Relaxed point defects in ZnZrN2 (P3m1)

Each is one defect in a periodic cell, named by the atoms that it adds and removes. Nearby atoms may have rearranged, and its site needn't be the most stable one. Unless it was free, the lattice is the bulk crystal's, which may come from another functional.

Zn in place of one Zr atom (N36Zn19Zr17, charge -2), loosely relaxed in r2SCAN:
72
Lattice="9.8368 0 0 4.9184 8.5189 0 0 0 10.5485" pbc="T T T"
Zn 4.923 2.835 0.007
Zn 3.283 5.685 0.009
Zn 6.569 5.686 0.011
Zn 9.836 0.14 0.059
Zn 8.318 2.769 0.06
Zn 11.355 2.771 0.061
N 1.731 0.902 0.919
N 8.116 0.903 0.923
N 9.841 3.895 0.924
N 4.922 0.948 0.972
N 3.292 3.796 0.988
N 6.569 3.796 0.985
N 4.932 6.641 0.981
N 8.217 6.64 0.966
N 11.48 6.633 0.968
Zr 3.211 1.888 2.32
Zr 6.604 1.886 2.323
Zr 8.218 4.683 2.32
Zr 11.445 4.678 2.321
Zr 6.525 7.619 2.319
Zr 9.835 7.563 2.315
Zr 13.135 7.612 2.324
Zr 4.911 4.734 2.388
Zn 9.84 1.898 2.974
N 3.287 0.004 3.319
N 6.564 0.005 3.321
N 4.917 2.829 3.307
N 6.572 5.693 3.312
N 9.842 5.681 3.321
N 13.104 5.69 3.312
N 1.689 2.871 3.375
N 8.151 2.869 3.37
N 4.919 8.47 3.367
Zn 3.277 0.004 5.244
Zn 6.57 0.003 5.245
Zn 4.921 2.833 5.236
Zn 6.569 5.684 5.238
Zn 9.842 5.671 5.247
Zn 13.112 5.682 5.24
Zn 1.677 2.857 5.285
Zn 8.172 2.86 5.281
Zn 4.927 8.487 5.278
N 1.652 0.953 6.279
N 4.93 0.968 6.258
N 8.208 0.956 6.28
N 3.296 3.799 6.29
N 6.561 3.8 6.288
N 9.847 3.798 6.28
N 4.929 6.627 6.284
N 8.197 6.63 6.257
N 11.497 6.632 6.262
Zr 3.256 1.88 7.649
Zr 6.552 1.88 7.645
Zr 9.822 1.881 7.637
Zr 4.905 4.727 7.634
Zr 8.189 4.715 7.65
Zr 6.535 7.564 7.648
Zr 9.82 7.561 7.588
Zr 13.106 7.567 7.645
Zr 11.455 4.715 7.651
N 9.838 0.007 8.623
N 4.919 2.839 8.605
N 8.202 2.84 8.625
N 11.475 2.839 8.627
N 6.563 5.681 8.609
N 9.837 5.698 8.581
N 13.113 5.682 8.607
N 8.21 8.51 8.578
N 11.463 8.51 8.58
Zn 9.841 5.705 10.525
Zn 8.216 8.51 10.522
Zn 11.465 8.509 10.525

Zn in place of one Zr atom (N36Zn19Zr17, charge -1, atomic moments summing to 0.8 μB), loosely relaxed in r2SCAN:
72
Lattice="9.8368 0 0 4.9184 8.5189 0 0 0 10.5485" pbc="T T T"
Zn 9.837 0.122 0.042
Zn 4.922 2.841 0.006
Zn 8.305 2.777 0.041
Zn 11.356 2.769 0.046
Zn 3.286 5.68 0.006
Zn 6.564 5.681 0.004
N 1.737 0.904 0.911
N 8.11 0.898 0.903
N 9.848 3.897 0.913
N 4.928 0.941 0.965
N 3.293 3.797 0.996
N 6.575 3.794 0.991
N 4.931 6.644 0.985
N 8.222 6.644 0.965
N 11.479 6.644 0.963
Zr 3.216 1.894 2.338
Zr 8.223 4.69 2.327
Zr 11.449 4.679 2.336
Zr 6.529 7.613 2.328
Zr 9.821 7.561 2.35
Zr 6.602 1.896 2.351
Zr 4.912 4.734 2.388
Zr 13.139 7.604 2.353
Zn 9.849 1.904 2.993
N 3.282 0.009 3.323
N 6.561 0.003 3.323
N 4.92 2.831 3.312
N 6.575 5.692 3.31
N 9.846 5.679 3.326
N 13.105 5.69 3.316
N 1.696 2.876 3.377
N 8.159 2.866 3.363
N 4.919 8.479 3.36
Zn 4.92 2.835 5.249
Zn 6.571 5.685 5.244
Zn 3.276 0.007 5.255
Zn 6.569 0.004 5.255
Zn 1.679 2.859 5.294
Zn 8.172 2.859 5.282
Zn 9.844 5.67 5.257
Zn 13.112 5.682 5.251
Zn 4.925 8.489 5.28
N 1.651 0.954 6.275
N 4.926 0.966 6.255
N 8.204 0.955 6.275
N 3.296 3.8 6.287
N 6.56 3.799 6.282
N 9.846 3.798 6.277
N 4.928 6.628 6.277
N 8.196 6.629 6.253
N 11.493 6.632 6.259
Zr 3.261 1.883 7.647
Zr 6.548 1.883 7.64
Zr 9.824 1.88 7.627
Zr 4.906 4.726 7.629
Zr 8.185 4.717 7.643
Zr 11.461 4.716 7.647
Zr 6.535 7.559 7.641
Zr 9.819 7.562 7.578
Zr 13.107 7.561 7.638
N 9.836 0.005 8.618
N 4.92 2.841 8.612
N 8.201 2.838 8.618
N 11.474 2.838 8.623
N 6.561 5.681 8.612
N 9.835 5.697 8.577
N 13.114 5.682 8.613
N 8.206 8.51 8.575
N 11.463 8.51 8.575
Zn 9.837 5.706 10.512
Zn 8.218 8.503 10.511
Zn 11.446 8.5 10.51

Zr in place of one N atom (N35Zn18Zr19, charge +1), loosely relaxed in r2SCAN:
72
Lattice="9.8368 0 0 4.9184 8.5189 0 0 0 10.5485" pbc="T T T"
Zn 9.881 5.699 0.01
Zn 13.099 5.694 0.012
Zn 11.476 8.491 0.013
Zn 11.475 3.33 0.09
Zn 8.624 8.265 0.088
Zn 14.331 8.268 0.082
N 5.009 0.957 1.014
N 8.117 0.951 1.021
N 6.565 3.79 1.003
N 3.318 3.874 1.031
N 9.805 3.879 1.041
N 4.894 6.544 1.016
N 8.26 6.542 1.028
N 11.489 6.64 1.082
Zr 3.296 1.903 2.29
Zr 9.802 1.911 2.291
Zr 6.554 7.532 2.291
Zr 6.547 1.893 2.37
Zr 4.913 4.73 2.378
Zr 8.192 4.73 2.358
Zr 11.469 4.748 2.481
Zr 9.846 7.553 2.49
Zr 13.084 7.559 2.476
N 0.045 0.025 3.275
N 3.245 0.023 3.285
N 1.642 2.8 3.287
N 4.895 2.824 3.324
N 8.215 2.82 3.323
N 6.553 5.702 3.33
N 6.561 0.009 3.409
N 3.287 5.682 3.409
N 9.829 5.678 3.414
Zn 3.281 0.008 5.216
Zn 9.838 0.004 5.205
Zn 1.644 2.835 5.216
Zn 4.957 2.859 5.249
Zn 8.158 2.855 5.245
Zn 6.551 5.628 5.246
Zn 6.559 0.001 5.33
Zn 3.279 5.681 5.33
Zn 9.837 5.682 5.334
N 1.646 0.955 6.234
N 4.924 0.954 6.262
N 8.201 0.955 6.255
N 3.291 3.788 6.26
N 6.564 3.793 6.265
N 9.841 3.787 6.266
N 4.919 6.638 6.256
N 8.198 6.636 6.265
N 11.476 6.631 6.315
Zr 3.326 1.922 7.508
Zr 9.777 1.913 7.491
Zr 6.548 7.507 7.482
Zr 11.468 4.719 7.649
Zr 13.11 7.565 7.645
Zr 6.55 1.885 7.663
Zr 4.908 4.726 7.659
Zr 8.192 4.729 7.657
Zr 9.826 7.576 7.65
N 6.558 0.019 8.626
N 4.91 2.839 8.61
N 8.211 2.837 8.606
N 3.291 5.675 8.625
N 6.559 5.695 8.601
N 9.836 5.679 8.62
N 0.002 0.002 8.687
N 3.261 0.004 8.685
N 1.637 2.827 8.681
Zr 1.639 0.945 9.755
Zn 8.163 2.841 10.538
Zn 4.941 2.852 10.545
Zn 6.553 5.642 10.534

Zr in place of one N atom (N35Zn18Zr19, charge +3), loosely relaxed in r2SCAN:
72
Lattice="9.8368 0 0 4.9184 8.5189 0 0 0 10.5485" pbc="T T T"
Zn 4.868 2.861 0.008
Zn 9.88 5.65 0.028
N 1.671 0.97 0.935
N 4.911 6.614 0.914
N 4.93 0.945 1.036
N 8.214 0.948 0.996
N 3.276 3.8 1.017
N 6.567 3.788 1.035
N 9.849 3.772 1.028
N 8.294 6.586 0.989
N 11.493 6.641 1.04
Zr 6.616 7.527 1.841
Zr 9.845 1.946 2.227
Zr 13.076 7.53 2.225
Zr 6.507 1.916 2.325
Zr 3.241 1.875 2.409
Zr 11.482 4.722 2.38
Zr 4.911 4.751 2.412
Zr 8.187 4.752 2.434
Zr 9.81 7.559 2.415
N 4.906 2.848 3.343
N 11.447 2.815 3.331
N 13.127 5.725 3.327
N 6.599 0.029 3.375
N 8.182 2.799 3.388
N 9.837 5.688 3.362
N 6.526 5.865 3.375
N 8.018 8.461 3.383
Zn 8.5 0.804 4.372
Zr 5.873 7.976 4.71
Zn 1.651 2.844 5.265
Zn 4.925 2.838 5.278
Zn 8.194 3.083 5.328
Zn 6.716 5.457 5.281
Zn 3.289 5.669 5.262
Zn 9.873 5.667 5.301
Zn 11.277 8.409 5.316
Zn 8.495 8.493 5.277
N 1.692 0.897 6.169
N 5.008 6.631 6.16
N 4.936 0.972 6.298
N 8.077 1.026 6.293
N 3.299 3.794 6.258
N 6.559 3.78 6.307
N 9.862 3.803 6.274
N 8.236 6.624 6.297
N 11.493 6.615 6.272
Zr 9.829 1.863 7.544
Zr 3.288 1.889 7.617
Zr 4.913 4.698 7.617
Zr 11.497 4.704 7.637
Zr 13.116 7.573 7.554
Zr 6.565 1.875 7.682
Zr 8.229 4.716 7.719
Zr 6.58 7.545 7.701
Zr 9.849 7.531 7.712
N 0.007 0.003 8.54
N 3.299 0.002 8.603
N 1.636 2.809 8.566
N 4.897 2.849 8.625
N 8.239 2.813 8.618
N 3.306 5.703 8.565
N 6.566 5.664 8.601
N 11.521 8.499 8.618
N 9.875 5.661 8.652
Zn 9.735 0.058 10.442
Zn 3.432 0.121 10.488
Zn 8.199 2.849 10.538
Zn 1.699 2.855 10.491
Zn 6.519 5.483 10.484
Zn 3.302 5.624 10.489
Zn 11.469 8.518 10.538

Zr in place of one N atom (N35Zn18Zr19, charge +5), loosely relaxed in r2SCAN:
72
Lattice="9.8368 0 0 4.9184 8.5189 0 0 0 10.5485" pbc="T T T"
Zn 4.927 2.837 0.004
Zn 8.181 2.829 0
Zn 6.546 5.656 0.003
Zn 8.762 8.18 0.022
Zn 14.215 8.197 0.042
Zn 9.859 5.698 0.073
Zn 13.098 5.698 0.069
Zn 11.479 8.475 0.069
N 4.955 0.94 1.02
N 8.156 0.946 1.02
N 3.294 3.81 1.021
N 6.564 3.786 1.023
N 9.821 3.807 1.041
N 4.903 6.579 1.027
N 8.214 6.586 1.049
N 11.48 6.623 1.113
Zr 3.325 1.909 2.398
Zr 6.549 1.888 2.365
Zr 9.776 1.912 2.395
Zr 4.917 4.719 2.365
Zr 8.182 4.718 2.351
Zr 6.551 7.504 2.396
Zr 11.462 4.739 2.53
Zr 9.847 7.541 2.533
Zr 13.078 7.544 2.53
N 0.03 0.013 3.307
N 3.243 0.015 3.312
N 1.639 2.787 3.31
N 6.553 0.017 3.431
N 4.905 2.822 3.352
N 8.196 2.817 3.352
N 3.296 5.657 3.43
N 6.546 5.678 3.354
N 9.812 5.656 3.431
Zn 3.281 0 5.225
Zn 9.834 0 5.218
Zn 1.641 2.84 5.222
Zn 6.565 0.035 5.342
Zn 5.016 2.895 5.26
Zn 8.104 2.894 5.26
Zn 6.56 5.591 5.264
Zn 3.32 5.669 5.34
Zn 9.807 5.665 5.341
N 1.646 0.956 6.234
N 4.92 0.943 6.314
N 8.211 0.94 6.307
N 3.273 3.797 6.31
N 6.563 3.796 6.315
N 9.856 3.795 6.307
N 8.209 6.648 6.309
N 4.916 6.652 6.307
N 11.485 6.639 6.388
Zr 3.36 1.943 7.399
Zr 9.746 1.94 7.4
Zr 6.553 7.478 7.411
Zr 11.471 4.767 7.642
Zr 6.55 1.9 7.725
Zr 4.92 4.728 7.724
Zr 8.182 4.728 7.729
Zr 9.863 7.555 7.656
Zr 13.076 7.552 7.667
N 4.887 2.828 8.616
N 8.232 2.828 8.615
N 6.56 5.724 8.619
N 0.114 0.073 8.744
N 3.172 0.073 8.74
N 1.643 2.735 8.729
N 9.857 5.694 8.672
N 13.101 5.691 8.664
N 11.475 8.507 8.663
Zr 1.644 0.971 9.751
Zn 11.476 3.551 10.536

Zr in place of one N atom (N35Zn18Zr19, charge +7), loosely relaxed in r2SCAN:
72
Lattice="9.8368 0 0 4.9184 8.5189 0 0 0 10.5485" pbc="T T T"
Zn 9.883 5.709 0.029
Zn 13.088 5.701 0.027
Zn 11.481 8.48 0.028
N 4.918 0.967 1.007
N 8.215 0.969 1.012
N 3.292 3.779 1.009
N 6.567 3.795 1.003
N 9.842 3.777 1.022
N 4.944 6.633 1.016
N 8.188 6.641 1.023
N 11.489 6.636 1.079
Zr 6.544 1.883 2.317
Zr 4.903 4.722 2.309
Zr 8.188 4.723 2.292
Zr 3.387 1.953 2.473
Zr 9.71 1.951 2.469
Zr 11.462 4.743 2.514
Zr 6.547 7.43 2.464
Zr 9.842 7.551 2.514
Zr 13.082 7.552 2.516
N 0.038 0.023 3.282
N 3.233 0.027 3.282
N 1.639 2.787 3.283
N 6.554 0.04 3.389
N 4.934 2.849 3.365
N 8.174 2.857 3.361
N 3.309 5.658 3.388
N 6.559 5.651 3.36
N 9.805 5.661 3.387
Zn 0.006 0.003 5.206
Zn 3.274 0.003 5.206
Zn 1.641 2.832 5.207
Zn 6.564 0.059 5.305
Zn 5.018 2.898 5.278
Zn 8.099 2.896 5.275
Zn 6.56 5.566 5.273
Zn 9.784 5.65 5.301
Zn 3.339 5.655 5.301
N 1.645 0.954 6.214
N 4.918 0.937 6.29
N 8.21 0.938 6.282
N 3.269 3.794 6.289
N 6.562 3.792 6.314
N 9.855 3.79 6.285
N 4.915 6.646 6.28
N 8.207 6.644 6.282
N 11.481 6.633 6.356
Zr 3.355 1.934 7.391
Zr 9.749 1.933 7.388
Zr 6.551 7.474 7.387
Zr 11.471 4.768 7.588
Zr 9.87 7.544 7.591
Zr 13.068 7.541 7.595
Zr 6.55 1.898 7.719
Zr 4.921 4.721 7.721
Zr 8.184 4.723 7.724
N 4.878 2.819 8.598
N 8.239 2.818 8.597
N 6.559 5.728 8.597
N 9.867 5.696 8.645
N 13.09 5.694 8.639
N 11.475 8.493 8.639
N 0.137 0.078 8.737
N 3.135 0.083 8.733
N 1.641 2.677 8.735
Zr 1.634 0.944 9.769
Zn 4.927 2.84 10.519
Zn 8.191 2.838 10.518
Zn 11.485 3.602 10.466
Zn 6.557 5.675 10.518
Zn 14.104 8.145 10.482
Zn 8.863 8.15 10.468

Zr in place of one N atom (N35Zn18Zr19, charge -1), loosely relaxed in r2SCAN:
72
Lattice="9.8368 0 0 4.9184 8.5189 0 0 0 10.5485" pbc="T T T"
Zn 13.112 5.688 0.001
Zn 11.477 8.51 0.004
Zn 11.48 3.326 0.098
Zn 14.296 8.25 0.083
Zn 8.62 8.273 0.097
N 5.016 0.963 1.025
N 8.122 0.967 1.032
N 6.568 3.792 1.025
N 3.33 3.877 1.039
N 4.907 6.543 1.026
N 8.26 6.539 1.047
N 9.801 3.881 1.059
N 11.492 6.643 1.083
Zr 3.284 1.898 2.268
Zr 9.811 1.907 2.29
Zr 6.556 7.539 2.282
Zr 6.553 1.888 2.385
Zr 4.91 4.732 2.39
Zr 8.202 4.734 2.371
Zr 11.468 4.747 2.469
Zr 9.845 7.554 2.482
Zr 13.086 7.561 2.473
N 0.042 0.021 3.269
N 3.251 0.026 3.276
N 1.648 2.805 3.277
N 4.888 2.819 3.321
N 8.226 2.817 3.33
N 6.554 5.712 3.332
N 6.562 0.007 3.407
N 3.284 5.684 3.406
N 9.838 5.681 3.414
Zn 3.3 0.001 5.217
Zn 1.65 2.855 5.218
Zn 14.741 8.512 5.21
Zn 4.919 2.837 5.268
Zn 8.193 2.841 5.27
Zn 6.558 5.671 5.268
Zn 9.853 5.693 5.348
Zn 13.099 5.686 5.339
Zn 11.475 8.502 5.34
N 1.648 0.957 6.128
N 4.923 0.951 6.248
N 8.197 0.95 6.237
N 3.288 3.787 6.243
N 6.566 3.796 6.249
N 9.842 3.788 6.244
N 4.917 6.632 6.233
N 8.2 6.634 6.239
N 11.482 6.635 6.291
Zr 9.852 1.869 7.509
Zr 6.545 7.598 7.499
Zr 3.227 1.865 7.551
Zr 6.545 1.886 7.642
Zr 4.909 4.722 7.638
Zr 8.176 4.721 7.649
Zr 13.127 7.574 7.638
Zr 11.46 4.69 7.653
Zr 9.791 7.584 7.651
N 6.561 0.04 8.627
N 4.914 2.843 8.608
N 8.207 2.838 8.608
N 3.309 5.667 8.62
N 6.556 5.698 8.6
N 9.818 5.669 8.61
N 11.461 2.883 8.74
N 8.227 8.486 8.74
N 14.713 8.501 8.739
Zr 1.622 0.936 9.741
Zn 4.961 2.859 10.527
Zn 8.161 2.851 10.525
Zn 6.563 5.626 10.517
Zn 9.881 5.698 10.547

Zr in place of one N atom (N35Zn18Zr19, charge -3), loosely relaxed in r2SCAN:
72
Lattice="9.8368 0 0 4.9184 8.5189 0 0 0 10.5485" pbc="T T T"
Zn 11.453 3.296 0.149
Zn 8.582 8.269 0.145
Zn 14.368 8.276 0.094
N 5.036 0.957 1.029
N 8.123 0.957 1.039
N 6.563 3.79 1.018
N 3.335 3.884 1.041
N 9.776 3.915 1.04
N 4.889 6.53 1.04
N 8.287 6.513 1.048
N 11.496 6.64 1.067
Zr 3.248 1.87 2.191
Zr 9.803 1.902 2.278
Zr 6.56 7.52 2.267
Zr 6.529 1.886 2.398
Zr 4.906 4.701 2.406
Zr 8.191 4.717 2.376
Zr 13.086 7.547 2.449
Zr 11.467 4.733 2.486
Zr 9.846 7.539 2.475
N 0.041 0.019 3.252
N 3.252 0.013 3.273
N 1.644 2.805 3.29
N 4.885 2.808 3.33
N 8.203 2.817 3.339
N 6.545 5.692 3.344
N 9.837 5.676 3.419
N 13.114 5.681 3.412
N 11.482 8.51 3.403
Zn 9.832 -0.001 5.202
Zn 11.464 2.868 5.225
Zn 8.198 8.511 5.214
Zn 4.92 2.843 5.266
Zn 8.195 2.829 5.276
Zn 6.548 5.692 5.278
Zn 13.092 5.709 5.345
Zn 11.474 8.496 5.338
Zn 9.852 5.699 5.35
N 1.628 0.953 6.12
N 4.927 0.948 6.229
N 8.189 0.943 6.218
N 3.284 3.8 6.231
N 6.559 3.797 6.24
N 9.831 3.805 6.245
N 4.905 6.64 6.223
N 8.203 6.634 6.24
N 11.476 6.634 6.28
Zr 3.22 1.863 7.513
Zr 6.547 7.607 7.548
Zr 6.542 1.881 7.64
Zr 9.862 1.864 7.554
Zr 4.901 4.718 7.639
Zr 8.18 4.718 7.622
Zr 11.468 4.674 7.649
Zr 9.778 7.597 7.645
Zr 13.163 7.604 7.625
N 6.555 0.036 8.623
N 4.929 2.853 8.61
N 8.189 2.855 8.607
N 3.3 5.673 8.619
N 6.56 5.675 8.599
N 9.824 5.68 8.602
N 14.719 8.51 8.733
N 3.339 0.007 8.761
N 11.502 2.891 8.762
Zr 1.672 0.967 9.768
Zn 4.979 2.868 10.524
Zn 8.189 2.85 10.525
Zn 6.568 5.662 10.517
Zn 9.894 5.702 10.532
Zn 13.111 5.679 10.545
Zn 11.483 8.516 10.547

Zr in place of one N atom (N35Zn18Zr19, charge +2, atomic moments summing to 0.6 μB), loosely relaxed in r2SCAN:
72
Lattice="9.8368 0 0 4.9184 8.5189 0 0 0 10.5485" pbc="T T T"
Zn 8.221 2.84 0.003
Zn 4.874 2.856 0.007
Zn 9.883 5.656 0.022
N 1.665 0.959 0.936
N 4.911 6.601 0.901
N 4.929 0.942 1.032
N 8.219 0.939 1.006
N 3.277 3.789 1.006
N 6.567 3.78 1.033
N 9.844 3.769 1.026
N 8.291 6.593 0.978
N 11.493 6.63 1.024
Zr 6.594 7.522 1.847
Zr 6.517 1.902 2.32
Zr 9.857 1.899 2.296
Zr 13.065 7.524 2.259
Zr 3.242 1.881 2.408
Zr 8.188 4.739 2.414
Zr 11.466 4.713 2.353
Zr 4.899 4.75 2.413
Zr 9.778 7.555 2.405
N 1.645 2.839 3.334
N 4.914 2.845 3.344
N 13.108 5.7 3.326
N 6.598 0.019 3.366
N 8.17 2.801 3.383
N 9.829 5.684 3.358
N 6.523 5.865 3.366
N 8.023 8.461 3.395
Zn 8.541 0.782 4.408
Zr 5.913 8.029 4.644
Zn 1.649 2.836 5.266
Zn 4.927 2.84 5.281
Zn 8.196 3.09 5.315
Zn 6.689 5.481 5.281
Zn 3.308 5.678 5.259
Zn 9.865 5.675 5.293
Zn 11.278 8.404 5.3
Zn 8.515 8.49 5.279
N 1.704 0.924 6.22
N 5.008 6.641 6.182
N 4.952 0.978 6.299
N 8.081 1.03 6.303
N 3.297 3.798 6.257
N 6.565 3.786 6.303
N 9.86 3.809 6.271
N 8.231 6.638 6.289
N 11.493 6.619 6.267
Zr 9.832 1.858 7.532
Zr 13.126 7.576 7.536
Zr 3.276 1.89 7.624
Zr 4.91 4.707 7.615
Zr 11.498 4.706 7.633
Zr 6.57 1.872 7.697
Zr 8.225 4.716 7.714
Zr 6.569 7.547 7.677
Zr 9.849 7.537 7.716
N 9.839 0.007 8.542
N 3.297 0.001 8.603
N 1.632 2.821 8.578
N 8.24 2.826 8.625
N 4.907 2.854 8.625
N 3.3 5.709 8.565
N 6.568 5.669 8.6
N 9.873 5.663 8.646
N 11.518 8.496 8.623
Zn 9.725 0.059 10.444
Zn 3.425 0.115 10.491
Zn 1.666 2.845 10.506
Zn 6.509 5.48 10.482
Zn 3.298 5.631 10.492
Zn 11.475 8.505 10.547

Zr in place of one N atom (N35Zn18Zr19, charge +4, atomic moments summing to 0.6 μB), loosely relaxed in r2SCAN:
72
Lattice="9.8368 0 0 4.9184 8.5189 0 0 0 10.5485" pbc="T T T"
Zn 4.86 2.864 0.001
Zn 9.849 5.674 0.028
N 4.904 6.636 0.947
N 1.641 0.966 0.962
N 4.92 0.952 1.04
N 8.208 0.952 0.978
N 3.265 3.804 1.022
N 6.555 3.794 1.04
N 9.822 3.796 1.031
N 8.258 6.607 0.998
N 11.463 6.651 1.034
Zr 6.642 7.515 1.915
Zr 9.84 1.992 2.15
Zr 13.029 7.509 2.157
Zr 6.493 1.921 2.307
Zr 3.232 1.888 2.42
Zr 11.467 4.726 2.397
Zr 4.892 4.752 2.419
Zr 9.807 7.574 2.437
Zr 8.17 4.745 2.455
N 4.902 2.849 3.341
N 11.425 2.818 3.327
N 13.112 5.738 3.322
N 6.601 0.032 3.37
N 8.194 2.795 3.372
N 9.824 5.694 3.366
N 6.518 5.858 3.378
N 8.014 8.47 3.388
Zn 8.463 0.804 4.288
Zr 5.82 8.011 4.793
Zn 4.936 2.833 5.276
Zn 1.657 2.857 5.264
Zn 8.22 3.072 5.319
Zn 6.736 5.474 5.289
Zn 3.277 5.664 5.258
Zn 9.881 5.661 5.309
Zn 11.287 8.389 5.312
Zn 8.488 8.482 5.287
N 1.707 0.873 6.172
N 5.033 6.635 6.17
N 4.953 0.964 6.289
N 8.143 0.997 6.254
N 3.31 3.787 6.256
N 6.577 3.775 6.295
N 9.879 3.795 6.275
N 8.246 6.618 6.312
N 11.507 6.608 6.273
Zr 3.31 1.887 7.622
Zr 6.578 1.868 7.645
Zr 9.837 1.855 7.554
Zr 4.929 4.687 7.616
Zr 11.508 4.698 7.644
Zr 13.133 7.567 7.56
Zr 8.243 4.708 7.711
Zr 9.866 7.522 7.709
Zr 6.606 7.532 7.76
N 4.936 8.514 8.549
N 3.321 0.002 8.617
N 1.655 2.8 8.567
N 4.923 2.836 8.619
N 8.249 2.801 8.601
N 6.577 5.644 8.615
N 3.324 5.693 8.566
N 11.537 8.499 8.598
N 9.885 5.655 8.657
Zn 9.746 0.049 10.445
Zn 6.522 0.03 10.508
Zn 3.414 0.123 10.505
Zn 1.713 2.862 10.484
Zn 8.151 2.862 10.511
Zn 6.5 5.496 10.498
Zn 3.303 5.609 10.482

Zr in place of one N atom (N35Zn18Zr19, charge +6, atomic moments summing to 0.4 μB), loosely relaxed in r2SCAN:
72
Lattice="9.8368 0 0 4.9184 8.5189 0 0 0 10.5485" pbc="T T T"
Zn 9.873 5.702 0.038
Zn 13.096 5.698 0.033
Zn 11.481 8.487 0.033
N 4.937 0.955 1.002
N 8.189 0.959 1.004
N 3.293 3.801 1.005
N 6.565 3.794 1.004
N 9.832 3.799 1.023
N 4.925 6.615 1.009
N 8.203 6.619 1.025
N 11.487 6.634 1.08
Zr 6.547 1.888 2.333
Zr 4.909 4.723 2.328
Zr 8.186 4.723 2.314
Zr 3.35 1.932 2.424
Zr 9.746 1.932 2.423
Zr 6.548 7.47 2.423
Zr 11.462 4.744 2.512
Zr 9.843 7.55 2.511
Zr 13.082 7.551 2.511
N 0.033 0.02 3.288
N 3.24 0.023 3.288
N 1.639 2.794 3.29
N 4.915 2.836 3.346
N 8.189 2.836 3.344
N 6.551 5.673 3.344
N 6.555 0.031 3.398
N 3.303 5.662 3.398
N 9.808 5.663 3.399
Zn 0.002 0.001 5.204
Zn 3.277 0.002 5.205
Zn 1.641 2.836 5.206
Zn 6.567 0.051 5.311
Zn 5.015 2.895 5.259
Zn 8.105 2.894 5.257
Zn 6.559 5.573 5.256
Zn 3.331 5.661 5.31
Zn 9.794 5.655 5.311
N 1.646 0.954 6.217
N 4.919 0.939 6.292
N 8.212 0.939 6.286
N 3.27 3.795 6.292
N 6.563 3.791 6.304
N 9.856 3.791 6.288
N 4.916 6.647 6.284
N 8.207 6.645 6.285
N 11.482 6.633 6.36
Zr 3.356 1.936 7.391
Zr 9.75 1.933 7.39
Zr 6.551 7.476 7.389
Zr 11.471 4.766 7.605
Zr 9.867 7.548 7.608
Zr 13.071 7.545 7.613
Zr 6.55 1.898 7.712
Zr 4.921 4.723 7.713
Zr 8.184 4.724 7.716
N 4.884 2.822 8.6
N 8.235 2.822 8.598
N 6.56 5.724 8.598
N 9.863 5.695 8.646
N 13.095 5.692 8.639
N 11.476 8.498 8.637
N 0.123 0.072 8.731
N 3.155 0.075 8.728
N 1.642 2.699 8.73
Zr 1.64 0.949 9.766
Zn 4.924 2.84 10.529
Zn 8.19 2.838 10.526
Zn 11.48 3.58 10.489
Zn 6.555 5.674 10.526
Zn 8.839 8.154 10.491
Zn 14.131 8.159 10.501

Zr in place of one N atom (N35Zn18Zr19, charge -2, atomic moments summing to 0.7 μB), loosely relaxed in r2SCAN:
72
Lattice="9.8368 0 0 4.9184 8.5189 0 0 0 10.5485" pbc="T T T"
Zn 11.479 8.512 0.001
Zn 11.469 3.318 0.128
Zn 8.604 8.268 0.121
Zn 14.332 8.266 0.091
N 5.027 0.961 1.026
N 8.116 0.961 1.035
N 6.568 3.792 1.02
N 3.335 3.883 1.042
N 4.892 6.536 1.032
N 8.28 6.524 1.048
N 9.791 3.901 1.054
N 11.495 6.643 1.08
Zr 3.264 1.882 2.223
Zr 9.809 1.9 2.28
Zr 6.555 7.535 2.268
Zr 6.543 1.887 2.393
Zr 4.909 4.722 2.399
Zr 8.193 4.728 2.374
Zr 11.469 4.744 2.481
Zr 9.844 7.549 2.482
Zr 13.089 7.558 2.463
N 0.044 0.02 3.263
N 3.249 0.02 3.272
N 1.645 2.805 3.28
N 4.881 2.812 3.322
N 8.217 2.816 3.334
N 6.551 5.705 3.338
N 3.282 5.685 3.409
N 9.838 5.68 3.418
N 11.482 8.518 3.406
Zn 11.473 2.858 5.219
Zn 8.205 8.511 5.214
Zn 14.747 8.513 5.207
Zn 4.918 2.839 5.264
Zn 8.195 2.833 5.273
Zn 6.553 5.682 5.273
Zn 9.851 5.694 5.349
Zn 13.096 5.694 5.341
Zn 11.473 8.498 5.338
N 1.638 0.953 6.124
N 4.923 0.949 6.239
N 8.192 0.946 6.229
N 3.285 3.791 6.238
N 6.561 3.794 6.246
N 9.837 3.794 6.245
N 4.911 6.633 6.228
N 8.2 6.633 6.241
N 11.479 6.632 6.28
Zr 3.218 1.86 7.53
Zr 9.859 1.863 7.536
Zr 6.542 7.604 7.533
Zr 6.543 1.88 7.642
Zr 4.903 4.722 7.639
Zr 8.18 4.72 7.636
Zr 9.79 7.586 7.645
Zr 13.141 7.585 7.627
Zr 11.462 4.69 7.65
N 6.557 0.037 8.625
N 4.918 2.847 8.606
N 8.197 2.846 8.608
N 3.304 5.667 8.619
N 6.558 5.684 8.6
N 9.819 5.673 8.609
N 8.249 8.502 8.749
N 14.707 8.501 8.734
N 11.48 2.896 8.753
Zr 1.65 0.957 9.745
Zn 8.186 2.85 10.527
Zn 4.979 2.865 10.523
Zn 6.567 5.655 10.52
Zn 9.893 5.701 10.542
Zn 13.112 5.683 10.547
